Relaxed structures from a DFT study of Hf(NEtMe)4 adsorbed on α-cristobalite SiO2(101) with 4.9 single silanols per nm²

They can include metastable forms and reference structures, such as a clean host or a free molecule. Learned potentials proposed many of the starting structures, and made any amorphous part.

A slab (C12H48HfN4O64Si32), relaxed in r2SCAN+rVV10 with the first 40 atoms held:
161
Lattice="12.8567 0 0 -2.0524 12.6918 0 0 0 32" pbc="T T F"
H 7.08 2.814 5
H 3.353 5.987 5
H -0.375 9.16 5
H 8.755 12.333 5
H 1.73 0.184 5.474
H 10.859 3.357 5.474
H 7.132 6.53 5.474
H 3.405 9.703 5.474
O 5.86 1.102 6.332
O 2.133 4.275 6.332
O 11.262 7.448 6.332
O 7.535 10.621 6.332
Si 6.589 2.542 6.355
Si 2.862 5.715 6.355
Si -0.866 8.888 6.355
Si 8.264 12.061 6.355
Si 2.254 0.294 6.843
O 9.267 0.518 6.773
Si 11.383 3.467 6.843
O 5.539 3.691 6.773
Si 7.656 6.64 6.843
O 1.812 6.864 6.773
Si 3.929 9.813 6.843
O 10.941 10.037 6.773
O 0 2.816 6.898
O 9.129 5.989 6.898
O 5.402 9.162 6.898
O 1.675 12.335 6.898
Si 5.232 0.017 7.345
O 2.383 1.84 7.29
Si 1.505 3.19 7.345
O 11.512 5.013 7.29
Si 10.634 6.363 7.345
O 7.785 8.186 7.29
Si 6.907 9.536 7.345
O 4.058 11.358 7.29
O 7.806 2.577 7.414
O 4.078 5.75 7.414
O 0.351 8.923 7.414
O 9.48 12.096 7.414
Si 9.105 1.719 7.852
O 10.406 2.676 7.865
Si 5.375 4.891 7.859
O 6.681 5.844 7.865
Si 1.649 8.073 7.865
O 2.964 9.01 7.861
Si 10.776 11.236 7.85
O -0.778 12.192 7.863
O 5.314 0.648 8.818
O 1.517 3.816 8.832
O 10.664 6.985 8.829
O 6.924 10.169 8.83
O 10.528 10.653 9.333
O 8.921 1.145 9.357
O 5.172 4.342 9.37
O 1.437 7.594 9.396
O 1.755 11.633 10.13
Si 4.57 0.356 10.217
O -0.005 2.188 10.245
O 9.152 5.332 10.223
O 5.494 8.454 10.225
Si 0.841 3.572 10.273
Si 9.961 6.74 10.251
Si 6.257 9.886 10.263
O 3.563 1.596 10.463
O -0.127 4.82 10.613
O 8.949 7.96 10.556
O 5.208 11.067 10.619
Si 9.36 1.356 10.9
Si 5.58 4.507 10.93
Si 1.862 7.831 10.948
Si 11.044 10.859 10.856
O -0.344 10.253 11.032
O 10.824 0.769 11.208
O 7.074 3.953 11.195
O 3.332 7.192 11.179
O -1.72 12.431 11.219
O 9.431 2.922 11.29
O 5.721 0.388 11.375
Si 12.387 1.123 11.385
O 1.993 3.515 11.407
Si 8.629 4.319 11.381
O 5.638 6.063 11.373
O 11.093 6.742 11.405
Si 4.889 7.49 11.389
O 1.983 9.362 11.435
O 7.404 9.917 11.404
Si 1.154 10.79 11.424
Si 3.305 2.604 11.702
Si 8.745 9.062 11.727
Si 4.989 12.234 11.714
O 8.303 0.536 11.824
O 4.554 3.643 11.838
Si -0.404 5.935 11.755
O 9.996 10.075 11.822
O 0.816 6.986 11.863
O 1.28 11.689 12.71
O 8.89 5.032 12.83
O 5.128 8.268 12.816
H 3.131 0.707 12.888
O -0.179 1.775 12.853
O 3.005 1.698 13.012
H 4.692 10.46 13
H 0.745 1.704 13.14
H 9.806 4.998 13.143
H 6.038 8.265 13.147
O 8.439 8.289 13.129
O -0.735 5.191 13.172
H 8.716 7.367 13.189
O 4.763 11.419 13.158
H 6.14 2.237 13.338
H -0.35 4.319 13.307
H 8.52 2.41 13.751
H 6.716 10.407 14.012
H 2.174 11.343 14.055
H 9.753 0.292 14.249
H 3.586 9.345 14.296
C 6.06 1.925 14.385
H 5.141 1.316 14.452
H 1.849 9.097 14.468
C 8.451 1.941 14.742
N 7.226 1.177 14.823
H 10.588 1.7 14.906
C 2.722 9.585 14.914
C 9.685 1.094 14.988
H 5.882 2.823 14.994
C 6.916 10.119 15.042
N 2.502 11.046 15.017
H 2.785 0.5 15.056
H 6.789 9.032 15.123
H 7.98 10.325 15.227
H 0.466 10.724 15.375
H 8.411 2.776 15.463
Hf 4.543 12.08 15.456
H 2.89 9.165 15.908
C 1.29 11.264 15.856
C 2.97 0.029 16.02
H 9.659 0.636 15.979
N 6.077 10.85 15.98
H 3.755 0.583 16.538
H 2.054 0.104 16.608
H 1.464 10.796 16.827
H 6.121 2.033 17.1
H 6.929 8.506 17.319
C 6.568 10.659 17.344
N 4.005 12.655 17.329
H 7.643 10.902 17.369
C 6.132 1.298 17.907
H 5.314 8.969 17.861
C 6.37 9.248 17.89
H 3.527 10.672 17.852
H 6.073 11.376 17.998
H 8.275 1.408 18.135
C 3.529 11.677 18.287
H 5.235 1.485 18.519
H 2.505 11.9 18.623
C 7.382 1.521 18.753
H 6.709 9.191 18.926
H 7.385 2.526 19.182
H 4.161 11.624 19.185
H 7.447 0.809 19.578

A slab (C12H48HfN4O64Si32), relaxed in r2SCAN+rVV10 with the first 40 atoms held:
161
Lattice="12.8567 0 0 -2.0524 12.6918 0 0 0 32" pbc="T T F"
H 7.08 2.814 5
H 3.353 5.987 5
H -0.375 9.16 5
H 8.755 12.333 5
H 1.73 0.184 5.474
H 10.859 3.357 5.474
H 7.132 6.53 5.474
H 3.405 9.703 5.474
O 5.86 1.102 6.332
O 2.133 4.275 6.332
O 11.262 7.448 6.332
O 7.535 10.621 6.332
Si 6.589 2.542 6.355
Si 2.862 5.715 6.355
Si -0.866 8.888 6.355
Si 8.264 12.061 6.355
Si 2.254 0.294 6.843
O 9.267 0.518 6.773
Si 11.383 3.467 6.843
O 5.539 3.691 6.773
Si 7.656 6.64 6.843
O 1.812 6.864 6.773
Si 3.929 9.813 6.843
O 10.941 10.037 6.773
O 0 2.816 6.898
O 9.129 5.989 6.898
O 5.402 9.162 6.898
O 1.675 12.335 6.898
Si 5.232 0.017 7.345
O 2.383 1.84 7.29
Si 1.505 3.19 7.345
O 11.512 5.013 7.29
Si 10.634 6.363 7.345
O 7.785 8.186 7.29
Si 6.907 9.536 7.345
O 4.058 11.358 7.29
O 7.806 2.577 7.414
O 4.078 5.75 7.414
O 0.351 8.923 7.414
O 9.48 12.096 7.414
Si 1.645 8.063 7.846
Si 9.104 1.716 7.864
O 10.406 2.673 7.864
Si 5.378 4.899 7.858
O 6.686 5.844 7.863
O 2.952 9.013 7.865
Si 10.784 11.238 7.851
O -0.778 12.202 7.862
O 5.247 0.667 8.818
O 1.517 3.834 8.822
O 10.647 6.992 8.829
O 6.959 10.155 8.827
O 1.382 7.472 9.324
O 8.921 1.16 9.376
O 5.175 4.403 9.386
O 10.642 10.654 9.352
O -0.021 2.212 10.216
Si 0.803 3.607 10.242
O 1.718 11.717 10.246
Si 4.589 0.428 10.267
O 9.169 5.35 10.263
Si 9.957 6.769 10.263
O 5.414 8.567 10.252
Si 6.246 9.963 10.258
O 5.273 11.22 10.498
O 3.574 1.655 10.581
O -0.196 4.83 10.567
O 8.945 7.988 10.571
Si 1.883 7.689 10.844
Si 9.315 1.357 10.938
Si 5.591 4.631 10.936
Si 11.072 10.91 10.894
O 3.349 7.051 11.016
O 10.808 0.804 11.246
O 7.055 4.011 11.209
O 2.028 9.256 11.194
O -0.318 10.341 11.248
O -1.713 12.49 11.22
O 9.39 2.93 11.325
O 5.737 0.436 11.393
Si 12.368 1.169 11.371
O 1.945 3.594 11.389
Si 8.614 4.34 11.41
O 5.698 6.18 11.395
O 11.107 6.79 11.402
Si 4.84 7.559 11.391
O 7.396 9.931 11.404
Si 1.258 10.661 11.396
Si 3.295 2.767 11.72
Si -0.423 5.932 11.734
Si 8.75 9.105 11.733
O 4.521 3.812 11.841
O 0.844 6.93 11.831
O 9.983 10.149 11.814
Si 4.968 12.181 11.792
O 8.29 0.547 11.89
O -0.166 1.846 12.829
O 4.934 8.279 12.839
O 8.843 5.044 12.869
H 4.805 9.247 12.889
O 1.637 11.282 12.854
H 0.773 1.845 13.072
O 2.945 2.021 13.135
O -0.754 5.173 13.142
H 9.767 5.185 13.12
H 2.598 11.248 13.053
O 4.659 11.32 13.079
H -0.424 4.272 13.237
H 8.304 7.491 13.208
O 8.653 8.388 13.188
H 3.33 1.147 13.269
H 6.14 2.534 13.39
H 7.848 12.202 13.76
H 9.169 1.808 14.065
H 8.019 10.462 14.051
H 5.068 0.459 14.181
H 7.447 3.228 14.338
H 5.731 11.36 14.256
H 10.901 1.781 14.364
C 6.448 2.792 14.411
H 5.544 4.748 14.392
C 7.784 11.419 14.515
H 9.956 3.257 14.679
C 9.953 2.162 14.752
H 4.465 3.492 14.981
C 5.5 3.835 14.989
H 6.487 9.282 15.114
N 6.413 11.377 15.082
C 5.327 0.767 15.201
N 6.538 1.573 15.203
H 8.518 11.614 15.299
H 4.087 9.994 15.359
H 4.475 1.284 15.657
C 6.196 10.09 15.794
H 3.425 12.526 15.765
H 12.461 1.806 15.979
H 5.784 4.079 16.015
Hf 8.014 0.619 16.132
N 9.677 1.722 16.117
C 4.753 9.909 16.22
H 4.618 8.916 16.649
H 6.872 10.047 16.655
C 12.022 1.584 16.952
H 10.714 3.296 17.019
H 4.459 10.646 16.971
H 11.974 0.497 17.059
C 10.634 2.201 17.096
H -0.162 1.974 17.718
N 7.5 0.191 18.026
H 5.477 0.623 18.103
H 10.238 1.986 18.093
H 7.417 12.136 18.099
C 6.536 12.246 18.749
C 6.274 0.327 18.791
H 6.26 11.238 19.09
H 3.936 12.04 19.206
H 6.627 2.33 19.519
H 8.921 0.13 19.621
C 6.36 1.35 19.918
H 5.398 1.435 20.427
H 7.104 1.069 20.665

A slab (C12H48HfN4O64Si32), relaxed in r2SCAN+rVV10 with the first 40 atoms held:
161
Lattice="12.8567 0 0 -2.0524 12.6918 0 0 0 32" pbc="T T F"
H 7.08 2.814 5
H 3.353 5.987 5
H -0.375 9.16 5
H 8.755 12.333 5
H 1.73 0.184 5.474
H 10.859 3.357 5.474
H 7.132 6.53 5.474
H 3.405 9.703 5.474
O 5.86 1.102 6.332
O 2.133 4.275 6.332
O 11.262 7.448 6.332
O 7.535 10.621 6.332
Si 6.589 2.542 6.355
Si 2.862 5.715 6.355
Si -0.866 8.888 6.355
Si 8.264 12.061 6.355
Si 2.254 0.294 6.843
O 9.267 0.518 6.773
Si 11.383 3.467 6.843
O 5.539 3.691 6.773
Si 7.656 6.64 6.843
O 1.812 6.864 6.773
Si 3.929 9.813 6.843
O 10.941 10.037 6.773
O 0 2.816 6.898
O 9.129 5.989 6.898
O 5.402 9.162 6.898
O 1.675 12.335 6.898
Si 5.232 0.017 7.345
O 2.383 1.84 7.29
Si 1.505 3.19 7.345
O 11.512 5.013 7.29
Si 10.634 6.363 7.345
O 7.785 8.186 7.29
Si 6.907 9.536 7.345
O 4.058 11.358 7.29
O 7.806 2.577 7.414
O 4.078 5.75 7.414
O 0.351 8.923 7.414
O 9.48 12.096 7.414
Si 9.108 1.723 7.84
Si 10.778 11.237 7.847
O 10.406 2.68 7.865
Si 5.373 4.888 7.861
O 6.68 5.842 7.867
Si 1.649 8.072 7.865
O 2.964 9.008 7.86
O -0.778 12.194 7.864
O 5.328 0.658 8.812
O 1.528 3.823 8.828
O 10.651 6.974 8.838
O 6.908 10.145 8.845
O 8.945 1.134 9.336
O 10.54 10.655 9.33
O 5.157 4.324 9.365
O 1.434 7.593 9.395
O 1.84 11.589 10.12
Si 4.613 0.334 10.22
O 0.014 2.189 10.235
Si 0.861 3.573 10.268
O 9.131 5.358 10.266
Si 9.971 6.745 10.277
O 5.515 8.456 10.322
Si 6.29 9.881 10.307
O 3.559 1.536 10.472
O -0.11 4.811 10.619
O 8.981 7.975 10.603
O 5.264 11.07 10.698
Si 11.098 10.866 10.836
Si 9.405 1.382 10.859
Si 5.58 4.45 10.924
Si 1.888 7.806 10.942
O -0.292 10.254 10.984
O 7.077 3.877 11.148
O 3.349 7.137 11.132
O 10.854 0.766 11.2
O 9.489 2.946 11.242
O -1.67 12.44 11.197
O 5.763 0.394 11.369
Si 12.42 1.118 11.369
O 2.014 3.498 11.397
Si 8.613 4.298 11.378
O 5.637 5.997 11.393
O 11.114 6.713 11.419
Si 4.901 7.433 11.428
O 2.019 9.332 11.449
O 7.462 9.911 11.423
Si 1.206 10.768 11.409
Si 3.301 2.554 11.7
O 8.342 0.609 11.805
O 4.573 3.567 11.843
Si -0.377 5.921 11.768
Si 8.818 9.089 11.77
O 10.066 10.106 11.83
Si 5.035 12.255 11.774
O 0.839 6.975 11.864
O 1.293 11.688 12.686
H 3.088 0.667 12.892
O -0.161 1.752 12.852
O 8.771 4.926 12.874
O 5.186 8.053 12.916
O 2.949 1.66 13.01
H 5.185 9.013 12.982
H 0.773 1.703 13.119
H 9.665 5.182 13.135
O -0.663 5.175 13.191
O 8.709 8.397 13.235
H -0.347 4.268 13.267
H 8.058 7.694 13.322
O 4.92 11.678 13.273
H 8.354 11.46 13.384
H 6.023 1.825 13.598
H 8.965 0.584 13.69
H 3.318 9.587 14.033
H 2.277 11.614 13.999
C 8.196 11.258 14.445
C 5.74 2.299 14.549
H 4.671 2.516 14.476
H 7.314 10.623 14.536
H 8.323 2.665 14.577
H 6.285 3.25 14.593
N 8.937 0.644 14.71
H 10.075 2.435 14.697
H 1.689 9.486 14.69
H 9.052 10.689 14.805
C 2.692 9.882 14.874
C 9.103 2.072 15.045
N 2.654 11.357 14.955
H 11.009 0.47 15.062
Hf 4.733 12.331 15.142
C 8.052 12.558 15.2
H 0.629 11.435 15.497
N 6.025 1.423 15.68
H 5.558 9.351 15.697
H 3.605 0.212 15.801
H 3.091 9.447 15.789
C 1.586 11.816 15.875
H 9.043 2.202 16.126
H 7.923 12.393 16.273
C 5.799 9.787 16.673
N 5.403 11.188 16.66
H 4.5 2.271 16.826
H 6.4 3.953 16.752
H 6.893 9.715 16.78
C 5.55 1.959 16.943
C 1.791 11.385 17.316
H 1.689 10.305 17.435
C 6.362 3.137 17.474
H 5.546 1.16 17.692
H 7.388 2.835 17.696
H 5.408 7.906 17.652
H 4.053 9.042 17.73
H 2.782 11.666 17.68
H 7.648 0.284 17.756
C 5.141 8.957 17.77
C 5.71 11.893 17.892
H 1.045 11.86 17.954
H 6.75 11.72 18.203
H 5.915 3.523 18.393
H 5.061 11.603 18.729
H 5.468 9.273 18.762

A slab (C12H48HfN4O64Si32), relaxed in r2SCAN+rVV10 with the first 40 atoms held:
161
Lattice="12.8567 0 0 -2.0524 12.6918 0 0 0 32" pbc="T T F"
H 7.08 2.814 5
H 3.353 5.987 5
H -0.375 9.16 5
H 8.755 12.333 5
H 1.73 0.184 5.474
H 10.859 3.357 5.474
H 7.132 6.53 5.474
H 3.405 9.703 5.474
O 5.86 1.102 6.332
O 2.133 4.275 6.332
O 11.262 7.448 6.332
O 7.535 10.621 6.332
Si 6.589 2.542 6.355
Si 2.862 5.715 6.355
Si -0.866 8.888 6.355
Si 8.264 12.061 6.355
Si 2.254 0.294 6.843
O 9.267 0.518 6.773
Si 11.383 3.467 6.843
O 5.539 3.691 6.773
Si 7.656 6.64 6.843
O 1.812 6.864 6.773
Si 3.929 9.813 6.843
O 10.941 10.037 6.773
O 0 2.816 6.898
O 9.129 5.989 6.898
O 5.402 9.162 6.898
O 1.675 12.335 6.898
Si 5.232 0.017 7.345
O 2.383 1.84 7.29
Si 1.505 3.19 7.345
O 11.512 5.013 7.29
Si 10.634 6.363 7.345
O 7.785 8.186 7.29
Si 6.907 9.536 7.345
O 4.058 11.358 7.29
O 7.806 2.577 7.414
O 4.078 5.75 7.414
O 0.351 8.923 7.414
O 9.48 12.096 7.414
Si 1.649 8.062 7.847
Si 9.102 1.718 7.863
O 10.407 2.672 7.864
Si 5.379 4.9 7.851
O 6.686 5.846 7.863
O 2.951 9.017 7.864
Si 10.781 11.237 7.859
O -0.778 12.197 7.863
O 5.219 0.653 8.831
O 1.516 3.824 8.824
O 10.666 6.991 8.826
O 6.966 10.186 8.808
O 1.438 7.447 9.326
O 8.894 1.187 9.378
O 5.177 4.401 9.373
O 10.619 10.673 9.37
O 5.403 8.605 10.211
Si 6.227 10.006 10.222
Si 4.572 0.458 10.3
O -0.019 2.225 10.264
Si 0.818 3.617 10.255
O 9.172 5.37 10.279
Si 9.976 6.78 10.259
O 1.669 11.766 10.306
O 8.965 8.008 10.531
O 5.259 11.26 10.459
O 3.598 1.714 10.624
O -0.178 4.854 10.553
Si 9.31 1.359 10.935
Si 5.625 4.649 10.908
Si 1.915 7.702 10.85
Si 11.049 10.892 10.921
O 3.39 7.101 11.103
O 2.026 9.279 11.145
O 10.798 0.776 11.184
O 7.08 4.002 11.166
O -0.34 10.317 11.248
O 5.775 6.212 11.325
O -1.752 12.464 11.293
O 5.734 0.432 11.414
Si 12.351 1.161 11.39
O 9.411 2.927 11.362
O 1.957 3.614 11.395
Si 8.635 4.337 11.412
O 11.12 6.8 11.403
Si 4.908 7.582 11.371
O 7.386 9.975 11.358
Si 1.231 10.661 11.414
Si -0.398 5.946 11.732
Si 8.704 9.105 11.694
Si 3.332 2.837 11.765
O 4.546 3.9 11.844
O 0.874 6.936 11.83
O 9.98 10.086 11.845
Si 4.969 12.183 11.787
O 8.289 0.552 11.893
O 5.169 8.301 12.814
O -0.163 1.772 12.867
O 8.957 4.981 12.884
H 4.946 9.255 12.887
O 1.577 11.19 12.907
H -0.241 2.727 12.991
H 8.728 5.911 13.018
O -0.632 5.152 13.141
O 8.406 8.295 13.092
H 2.531 11.235 13.103
O 4.717 11.27 13.052
O 3.185 2.191 13.244
H 7.453 8.217 13.251
H 2.407 1.641 13.383
H 6.079 2.584 13.396
H 11.293 5.107 13.392
H 7.838 12.219 13.785
H 9.143 1.803 14.076
H 8.017 10.485 14.086
H 4.974 0.564 14.191
H 7.443 3.24 14.295
H 5.722 11.367 14.261
H 10.873 1.761 14.375
C 6.436 2.829 14.403
H 5.561 4.799 14.424
C 7.769 11.443 14.546
H 9.939 3.256 14.661
C 9.93 2.163 14.757
C 5.536 3.889 15.026
H 4.499 3.557 15.069
N 6.394 11.404 15.1
C 5.305 0.806 15.204
N 6.526 1.604 15.184
H 6.493 9.311 15.211
H 8.498 11.646 15.333
H 4.077 10.007 15.357
H 4.483 1.311 15.725
H 3.428 12.542 15.723
C 6.172 10.142 15.849
H 12.434 1.76 15.981
H 5.877 4.131 16.036
Hf 7.982 0.655 16.137
N 9.653 1.746 16.128
C 4.719 9.953 16.238
H 4.582 8.972 16.694
H 6.823 10.134 16.73
C 11.996 1.576 16.963
H 10.722 3.315 17.001
H 4.396 10.709 16.958
H 11.928 0.495 17.104
C 10.621 2.224 17.097
H -0.176 1.976 17.713
N 7.447 0.242 18.029
H 5.417 0.649 18.068
H 10.223 2.034 18.099
H 7.369 12.209 18.153
C 6.21 0.392 18.775
C 6.475 12.323 18.785
H 6.203 11.319 19.143
H 3.88 12.118 19.226
H 6.527 2.428 19.422
H 8.839 0.228 19.651
C 6.272 1.461 19.86
H 5.305 1.553 20.36
H 7.015 1.223 20.622

A slab (C12H48HfN4O64Si32), relaxed in r2SCAN+rVV10 with the first 40 atoms held:
161
Lattice="12.8567 0 0 -2.0524 12.6918 0 0 0 32" pbc="T T F"
H 7.08 2.814 5
H 3.353 5.987 5
H -0.375 9.16 5
H 8.755 12.333 5
H 1.73 0.184 5.474
H 10.859 3.357 5.474
H 7.132 6.53 5.474
H 3.405 9.703 5.474
O 5.86 1.102 6.332
O 2.133 4.275 6.332
O 11.262 7.448 6.332
O 7.535 10.621 6.332
Si 6.589 2.542 6.355
Si 2.862 5.715 6.355
Si -0.866 8.888 6.355
Si 8.264 12.061 6.355
Si 2.254 0.294 6.843
O 9.267 0.518 6.773
Si 11.383 3.467 6.843
O 5.539 3.691 6.773
Si 7.656 6.64 6.843
O 1.812 6.864 6.773
Si 3.929 9.813 6.843
O 10.941 10.037 6.773
O 0 2.816 6.898
O 9.129 5.989 6.898
O 5.402 9.162 6.898
O 1.675 12.335 6.898
Si 5.232 0.017 7.345
O 2.383 1.84 7.29
Si 1.505 3.19 7.345
O 11.512 5.013 7.29
Si 10.634 6.363 7.345
O 7.785 8.186 7.29
Si 6.907 9.536 7.345
O 4.058 11.358 7.29
O 7.806 2.577 7.414
O 4.078 5.75 7.414
O 0.351 8.923 7.414
O 9.48 12.096 7.414
Si 1.646 8.064 7.849
Si 10.783 11.239 7.849
Si 9.106 1.719 7.855
O 10.408 2.674 7.864
Si 5.376 4.894 7.857
O 6.682 5.845 7.864
O 2.953 9.015 7.866
O -0.774 12.196 7.863
O 5.262 0.658 8.824
O 1.534 3.84 8.818
O 10.666 6.999 8.823
O 6.924 10.146 8.842
O 1.4 7.492 9.338
O 10.609 10.669 9.349
O 8.925 1.155 9.362
O 5.174 4.346 9.366
O 0.092 2.139 10.197
Si 0.861 3.565 10.25
O 9.212 5.316 10.222
O 1.821 11.63 10.235
Si 4.625 0.375 10.273
Si 9.991 6.74 10.259
O 5.477 8.489 10.292
Si 6.29 9.891 10.304
O 3.574 1.553 10.627
O -0.172 4.751 10.602
O 8.969 7.943 10.583
O 5.276 11.098 10.661
Si 9.398 1.358 10.899
Si 5.641 4.524 10.908
Si 1.918 7.647 10.862
Si -1.759 10.869 10.879
O 3.385 7.001 10.999
O 10.879 0.767 11.148
O 7.119 3.915 11.12
O -0.281 10.269 11.118
O 9.489 2.92 11.301
O 2.072 9.203 11.284
O -1.656 12.433 11.276
O 5.791 0.406 11.389
Si 12.433 1.126 11.359
O 2.023 3.572 11.373
Si 8.66 4.305 11.368
O 5.74 6.071 11.364
O 11.15 6.746 11.386
Si 4.891 7.445 11.392
O 7.458 9.882 11.424
Si 1.271 10.603 11.37
Si 3.333 2.7 11.743
Si -0.395 5.876 11.749
O 4.605 3.692 11.836
O 0.884 6.864 11.83
Si 8.809 9.049 11.763
O 10.056 10.076 11.815
Si 5.051 12.227 11.802
O 8.37 0.552 11.854
O -0.172 1.849 12.803
O 8.829 5.026 12.821
O 1.504 11.292 12.834
O 5.017 8.073 12.88
H 4.886 9.019 13.017
H 0.74 1.815 13.128
H 9.738 5.165 13.12
H 2.419 11.259 13.149
O 2.954 2.002 13.17
O -0.74 5.149 13.165
O 8.746 8.329 13.208
O 4.766 11.477 13.198
H 3.311 1.121 13.333
H -0.447 4.236 13.269
H 8.279 7.489 13.266
H 7.039 1.978 13.61
H 8.885 11.928 13.653
H 9.428 1.338 14.056
H 5.701 2.987 14.148
H 4.835 11.972 14.109
H 6.841 9.926 14.243
H 9.235 3.07 14.271
H 5.047 0.628 14.364
H 10.843 2.316 14.421
C 6.441 2.259 14.48
H 9.387 10.5 14.537
C 9.776 2.198 14.65
C 9.025 11.525 14.668
H -1.838 12.332 14.834
C 5.751 1.061 15.097
H 7.1 2.744 15.204
C 7.096 10.184 15.277
N 7.753 11.479 15.384
C 10.086 12.327 15.404
N 6.661 0.005 15.542
H 3.131 11.16 15.483
H 11.827 0.669 15.558
H 7.73 9.381 15.675
H 9.601 4.743 15.8
H 5.125 1.392 15.941
H 6.163 10.17 15.855
N 9.552 1.957 16.069
C 3.811 11.653 16.194
Hf 8.663 0.169 16.3
H 10.282 11.884 16.383
H 4.441 10.878 16.635
H 11.216 3.05 16.71
C 9.495 4.34 16.808
C 10.14 2.962 16.931
H 8.428 4.291 17.039
H 3.19 12.065 17
H 9.964 5.046 17.496
H 6.369 1.156 17.967
H 10.065 2.61 17.965
H 7.931 10.702 18.072
H 7.752 2.235 18.221
N 6.621 12.33 18.262
C 7.101 1.499 18.703
C 7.352 11.218 18.839
C 7.901 0.338 19.273
H 6.674 10.489 19.308
H 6.555 2.017 19.492
H 8.05 11.558 19.618
H 5.161 12.328 19.773
H 8.573 0.713 20.061

A slab (C12H48HfN4O64Si32), relaxed in r2SCAN+rVV10 with the first 40 atoms held:
161
Lattice="12.8567 0 0 -2.0524 12.6918 0 0 0 32" pbc="T T F"
H 7.08 2.814 5
H 3.353 5.987 5
H -0.375 9.16 5
H 8.755 12.333 5
H 1.73 0.184 5.474
H 10.859 3.357 5.474
H 7.132 6.53 5.474
H 3.405 9.703 5.474
O 5.86 1.102 6.332
O 2.133 4.275 6.332
O 11.262 7.448 6.332
O 7.535 10.621 6.332
Si 6.589 2.542 6.355
Si 2.862 5.715 6.355
Si -0.866 8.888 6.355
Si 8.264 12.061 6.355
Si 2.254 0.294 6.843
O 9.267 0.518 6.773
Si 11.383 3.467 6.843
O 5.539 3.691 6.773
Si 7.656 6.64 6.843
O 1.812 6.864 6.773
Si 3.929 9.813 6.843
O 10.941 10.037 6.773
O 0 2.816 6.898
O 9.129 5.989 6.898
O 5.402 9.162 6.898
O 1.675 12.335 6.898
Si 5.232 0.017 7.345
O 2.383 1.84 7.29
Si 1.505 3.19 7.345
O 11.512 5.013 7.29
Si 10.634 6.363 7.345
O 7.785 8.186 7.29
Si 6.907 9.536 7.345
O 4.058 11.358 7.29
O 7.806 2.577 7.414
O 4.078 5.75 7.414
O 0.351 8.923 7.414
O 9.48 12.096 7.414
Si 10.781 11.24 7.849
Si 9.101 1.718 7.851
O 10.409 2.667 7.867
Si 5.378 4.894 7.855
O 6.682 5.847 7.863
Si 1.647 8.064 7.85
O 2.953 9.015 7.865
O -0.774 12.195 7.864
O 5.262 0.655 8.825
O 1.538 3.807 8.833
O 10.672 6.995 8.825
O 6.941 10.15 8.838
O 8.865 1.149 9.345
O 1.408 7.495 9.342
O 5.191 4.346 9.363
O 10.592 10.682 9.352
O 9.272 5.27 10.224
O 1.821 11.626 10.232
Si 4.629 0.369 10.278
O 0.098 2.134 10.264
Si 0.898 3.544 10.286
Si 10.017 6.71 10.267
O 5.492 8.474 10.261
Si 6.303 9.876 10.293
O 3.585 1.547 10.643
O -0.125 4.744 10.626
O 8.971 7.891 10.603
O 5.284 11.076 10.65
Si 9.384 1.311 10.868
Si 5.674 4.527 10.9
Si 1.936 7.652 10.863
Si 11.087 10.851 10.883
O 10.857 0.666 11.007
O 3.404 7.005 10.994
O 7.152 3.91 11.104
O -0.287 10.252 11.084
O 9.512 2.864 11.301
O 2.08 9.209 11.286
O -1.683 12.404 11.338
O 5.801 0.379 11.389
Si 12.377 1.086 11.35
O 2.061 3.542 11.403
Si 8.7 4.262 11.364
O 5.775 6.075 11.352
O 11.179 6.734 11.389
Si 4.914 7.442 11.375
O 7.467 9.853 11.418
Si 1.259 10.599 11.357
Si 3.389 2.692 11.778
O 4.641 3.712 11.834
Si -0.361 5.875 11.762
O 0.91 6.871 11.841
Si 8.81 9.013 11.767
O 10.063 10.032 11.818
Si 5.055 12.196 11.797
O 8.38 0.516 11.858
O 12.524 1.846 12.787
O 8.873 4.973 12.821
O 1.434 11.292 12.827
O 5.052 8.086 12.857
H 4.883 9.028 12.987
H 9.783 5.116 13.117
O 3.221 2.012 13.239
O -0.703 5.157 13.184
O 8.739 8.315 13.224
H 2.342 11.311 13.159
O 4.779 11.423 13.184
H 3.016 1.072 13.251
H -0.344 4.271 13.31
H 8.235 7.498 13.296
H 12.416 1.317 13.584
H 8.791 11.874 13.62
H 6.978 1.9 13.677
H 9.417 1.404 14.099
H 4.818 11.899 14.098
H 5.593 2.861 14.178
H 6.816 9.909 14.241
H 4.991 0.505 14.351
H 9.025 3.092 14.391
C 6.343 2.155 14.53
H 10.693 2.531 14.578
H 9.38 10.521 14.559
C 8.967 11.531 14.654
C 9.64 2.263 14.751
H -1.919 12.419 14.766
C 5.666 0.933 15.108
H 6.963 2.651 15.28
C 7.077 10.156 15.275
C 10.002 12.413 15.336
H 3.137 10.987 15.414
N 7.716 11.461 15.394
H 11.693 0.745 15.47
N 4.541 12.585 15.563
H 7.726 9.359 15.658
H 5.012 1.236 15.941
H 6.15 10.121 15.861
H 9.244 4.719 15.983
N 9.4 1.927 16.146
C 3.758 11.501 16.162
Hf 8.572 0.097 16.332
H 10.232 12.029 16.332
H 4.396 10.749 16.631
H 10.95 3.116 16.895
H 3.079 11.88 16.939
C 9.134 4.27 16.972
C 9.876 2.939 17.07
H 8.067 4.135 17.161
H 9.526 4.979 17.703
H 6.204 0.958 17.967
H 9.789 2.542 18.086
H 7.893 10.646 18.072
H 7.529 2.076 18.329
N 6.508 12.21 18.28
C 6.893 1.291 18.747
C 7.262 11.102 18.836
H 6.598 10.325 19.243
C 7.719 0.136 19.29
H 6.297 1.743 19.54
H 7.913 11.434 19.658
H 4.992 12.073 19.727
H 8.345 0.497 20.122
